Relaxed structures from a DFT study of anatase TiO2 with 2 Zn for Ti and 2 O vacancies in 8 formula units; lowest arrangement found, stress-free

They can include metastable forms, forms that only their symmetry keeps from distorting, and reference structures, such as a clean host or a free molecule. Many lattices were held, and may come from another functional. Learned potentials proposed many of the starting structures, and made any amorphous part.

A crystal, started in the anatase structure (Ti3ZnO7), relaxed in PBEsol with the lattice free:
{"group": "P2_1", "cell": {"a": 5.072, "b": 10.265, "c": 5.197, "beta": 97.76}, "sites": [["O", "2a", 0.0427, 0.0768, 0.6648], ["O", "2a", 0.1124, 0.8319, 0.6535], ["O", "2a", 0.145, 0.9352, 0.1505], ["O", "2a", 0.2978, 0.6085, 0.9872], ["O", "2a", 0.3182, 0.3205, 0.9464], ["O", "2a", 0.4079, 0.4096, 0.3953], ["O", "2a", 0.4154, 0.1525, 0.4146], ["Ti", "2a", 0.1355, 0.4719, 0.1168], ["Ti", "2a", 0.272, 0.9844, 0.4715], ["Ti", "2a", 0.4252, 0.7458, 0.8171], ["Zn", "2a", 0.1696, 0.261, 0.6098]]}

A crystal, started in the anatase structure (Ti3ZnO7), relaxed in r2SCAN+rVV10 with the lattice free:
{"group": "P2_1", "cell": {"a": 5.057, "b": 10.242, "c": 5.187, "beta": 97.29}, "sites": [["O", "2a", 0.0441, 0.0772, 0.6572], ["O", "2a", 0.1113, 0.8327, 0.6509], ["O", "2a", 0.1523, 0.9334, 0.1433], ["O", "2a", 0.2925, 0.6089, 0.9916], ["O", "2a", 0.317, 0.3206, 0.9484], ["O", "2a", 0.4058, 0.4093, 0.3991], ["O", "2a", 0.4215, 0.1526, 0.4124], ["Ti", "2a", 0.1313, 0.4706, 0.1214], ["Ti", "2a", 0.276, 0.9846, 0.4648], ["Ti", "2a", 0.4203, 0.7465, 0.8212], ["Zn", "2a", 0.1729, 0.2616, 0.6101]]}

A crystal, started in the anatase structure (Ti3ZnO7), relaxed in LDA with the lattice free:
{"group": "P2_1", "cell": {"a": 5.001, "b": 9.972, "c": 5.059, "beta": 94.32}, "sites": [["O", "2a", 0.0478, 0.0742, 0.6191], ["O", "2a", 0.1032, 0.8328, 0.6233], ["O", "2a", 0.1864, 0.9171, 0.0967], ["O", "2a", 0.2461, 0.6184, 0.0017], ["O", "2a", 0.3114, 0.3257, 0.9355], ["O", "2a", 0.4126, 0.4123, 0.3898], ["O", "2a", 0.4315, 0.1521, 0.3714], ["Ti", "2a", 0.1198, 0.465, 0.1364], ["Ti", "2a", 0.2893, 0.9819, 0.4268], ["Ti", "2a", 0.3937, 0.7625, 0.8518], ["Zn", "2a", 0.186, 0.2559, 0.6035]]}
